Relaxed surfaces of AgNaGa2O4 (P-3m1)

Miller indices refer to the conventional cell with roughly a = 3.0 Å, c = 11.5 Å. A slab's termination, or an adsorbate's site, needn't be the most stable one. Unless it was free, the lattice is the bulk crystal's, which may come from another functional.

A (01-12) slab (5 Ag, 10 Ga, 5 Na and 20 O atoms), relaxed in r2SCAN:
40
Lattice="2.9804 0 0 0 12.6279 0 0 0 25.9623" pbc="T T F"
O 0 1.929 7.517
Ga 1.49 3.009 8.007
Na 1.49 6.231 8.033
O 0 4.411 8.181
Ag 0 12.589 8.253
O 0 8.093 8.367
Ga 1.49 9.237 8.815
O 0 10.594 9.005
O 1.49 2.976 9.938
Ga 0 4.265 10.204
O 1.49 5.562 10.523
Na 0 7.303 10.618
Ag 1.49 1.012 10.651
O 1.49 9.124 10.76
Ga 0 10.461 11.053
O 1.49 11.692 11.409
O 0 4.072 12.202
Ga 1.49 5.321 12.552
O 0 6.635 12.891
Ag 0 2.11 12.981
Na 1.49 8.424 12.981
O 0 10.213 13.072
Ga 1.49 11.527 13.41
O 0 0.148 13.76
O 1.49 5.156 14.553
Ga 0 6.388 14.909
O 1.49 7.724 15.202
Ag 1.49 3.209 15.311
Na 0 9.545 15.345
O 1.49 11.286 15.439
Ga 0 12.583 15.758
O 1.49 1.245 16.025
O 0 6.255 16.957
Ga 1.49 7.612 17.147
O 0 8.756 17.596
Ag 0 4.26 17.709
O 0 12.437 17.781
Na 1.49 10.617 17.929
Ga 1.49 1.211 17.956
O 0 2.292 18.445

A (01-11) slab (10 Ag, 20 Ga, 10 Na and 40 O atoms), relaxed in r2SCAN:
80
Lattice="5.9607 0 0 -1.4902 11.81 0 0 0 27.4134" pbc="T T F"
Na 0 5.947 7.093
O 1.456 7.467 7.859
O 4.506 7.467 7.858
O 2.981 2.04 8.245
O 0 2.037 8.25
Ga 2.981 8.379 8.52
Ga 0 8.479 8.572
Ag 1.493 11.793 8.654
Ag 4.468 11.791 8.65
Ga 1.493 2.978 8.976
Ga 4.468 2.979 8.976
O 1.5 9.727 9.058
O 4.46 9.726 9.057
O 0 4.344 9.333
O 2.98 4.292 9.453
Na 1.518 6.06 9.771
Na 4.442 6.06 9.77
O 0 7.886 10.432
O 2.981 7.871 10.412
O 1.472 2.57 10.857
O 4.489 2.57 10.858
Ga 1.494 9.12 10.989
Ga 4.466 9.12 10.989
Ag 1.484 0.501 11.211
Ag 4.476 0.5 11.211
Ga 0 3.772 11.408
Ga 2.98 3.77 11.396
O -0.001 10.261 11.605
O 2.981 10.257 11.606
O 1.484 4.991 11.946
O 4.477 4.991 11.945
Na 0 6.734 12.422
Na 2.98 6.731 12.423
O 1.492 8.474 12.927
O 4.469 8.476 12.931
O 0 3.203 13.31
O 2.981 3.205 13.297
Ga 0 9.694 13.509
Ga 2.98 9.693 13.512
Ag 0 1.127 13.712
Ag 2.981 1.129 13.702
Ga 1.49 4.372 13.905
Ga 4.471 4.373 13.901
O 1.49 10.863 14.104
O 4.47 10.861 14.116
O -0.002 5.592 14.486
O 2.982 5.591 14.483
Na 1.49 7.333 14.992
Na 4.471 7.335 14.99
O 0.006 9.076 15.467
O 2.974 9.076 15.469
O 1.491 3.806 15.808
O 4.47 3.81 15.807
Ga 1.49 10.294 16.005
Ga 4.471 10.297 16.017
Ag 1.496 1.755 16.202
Ag 4.465 1.757 16.202
Ga -0.004 4.947 16.424
Ga 2.985 4.947 16.425
O 0.019 11.497 16.556
O 2.962 11.497 16.556
O 1.491 6.18 16.981
O 4.47 6.195 17.002
Na -0.028 8.007 17.642
Na 3.009 8.007 17.643
O 4.471 9.774 17.961
O 1.49 9.722 18.081
O -0.01 4.34 18.355
O 2.99 4.341 18.356
Ga -0.003 11.088 18.437
Ga 2.983 11.088 18.437
Ag -0.003 2.273 18.76
Ag 2.983 2.276 18.763
Ga 1.49 5.588 18.841
Ga 4.47 5.687 18.894
O 0 0.216 19.168
O 2.98 0.22 19.163
O 0.034 6.599 19.555
O 2.945 6.6 19.555
Na 1.49 8.119 20.32

A (01-13) slab (10 Ag, 20 Ga, 10 Na and 40 O atoms), relaxed in r2SCAN:
80
Lattice="5.9607 0 0 -1.4902 13.8843 0 0 0 25.532" pbc="T T F"
Ag -0.002 0.072 7.744
Na -0.001 7.574 8.261
Na 2.982 7.575 8.261
O 1.49 9.362 8.31
O 4.471 9.431 8.291
O 1.491 3.239 8.41
O 4.472 3.241 8.409
Ga 0.027 10.627 8.542
Ga 2.953 10.627 8.542
O 1.491 11.943 8.505
O 4.471 11.969 8.498
Ga 2.98 4.404 8.745
O 1.49 5.781 8.693
O 4.47 5.785 8.692
Ga 0.001 4.399 8.752
Ag 1.52 1.482 9.532
Ag 4.441 1.484 9.533
Ga 1.49 12.253 10.441
O -0.011 10.866 10.491
O 2.991 10.866 10.491
Ga 4.471 12.218 10.509
Na 1.49 9.048 10.645
Na 4.471 9.046 10.634
O -0.003 13.557 10.62
O 2.984 13.557 10.62
O 0 4.653 10.659
O 2.981 4.653 10.655
Ga 1.49 5.99 10.728
Ga 4.471 5.988 10.727
O -0.002 7.3 10.827
O 2.982 7.299 10.828
Ag 0.001 2.857 11.729
Ag 2.979 2.864 11.732
O 4.471 12.346 12.533
O 1.49 12.353 12.519
Ga 0.004 13.675 12.634
Ga 2.976 13.675 12.633
O 1.49 6.118 12.721
O 4.47 6.11 12.722
O 0 1.079 12.811
O 2.98 1.087 12.81
Na 0 10.541 12.766
Na 2.98 10.541 12.766
Ga -0.004 7.407 12.898
Ga 2.984 7.407 12.899
O 1.49 8.735 12.999
O 4.47 8.729 13.013
Ag 1.489 4.34 13.803
Ag 4.471 4.333 13.8
O 0.002 13.782 14.705
O 2.979 13.782 14.704
Ga 0 1.207 14.804
Ga 2.98 1.21 14.805
O 1.49 2.544 14.873
O 4.47 2.545 14.877
O 0.003 7.525 14.912
O 2.977 7.524 14.912
Na 1.49 12.035 14.898
Na 4.471 12.034 14.887
Ga 1.49 8.863 15.023
O 0.011 10.215 15.041
O 2.969 10.215 15.041
Ga 4.47 8.828 15.091
Ag -0.03 5.715 16
Ag 3.009 5.713 15.999
O 0 1.416 16.839
O 2.981 1.413 16.84
Ga 1.489 2.798 16.78
Ga 4.47 2.793 16.787
O 1.49 9.113 17.034
O 4.47 9.139 17.027
Ga -0.027 10.455 16.99
Ga 3.007 10.455 16.99
O -0.001 3.959 17.122
O 2.979 3.956 17.123
O 1.49 11.65 17.241
O 4.471 11.719 17.222
Na 0.001 13.508 17.271
Na 2.979 13.507 17.271
Ag 1.492 7.126 17.788
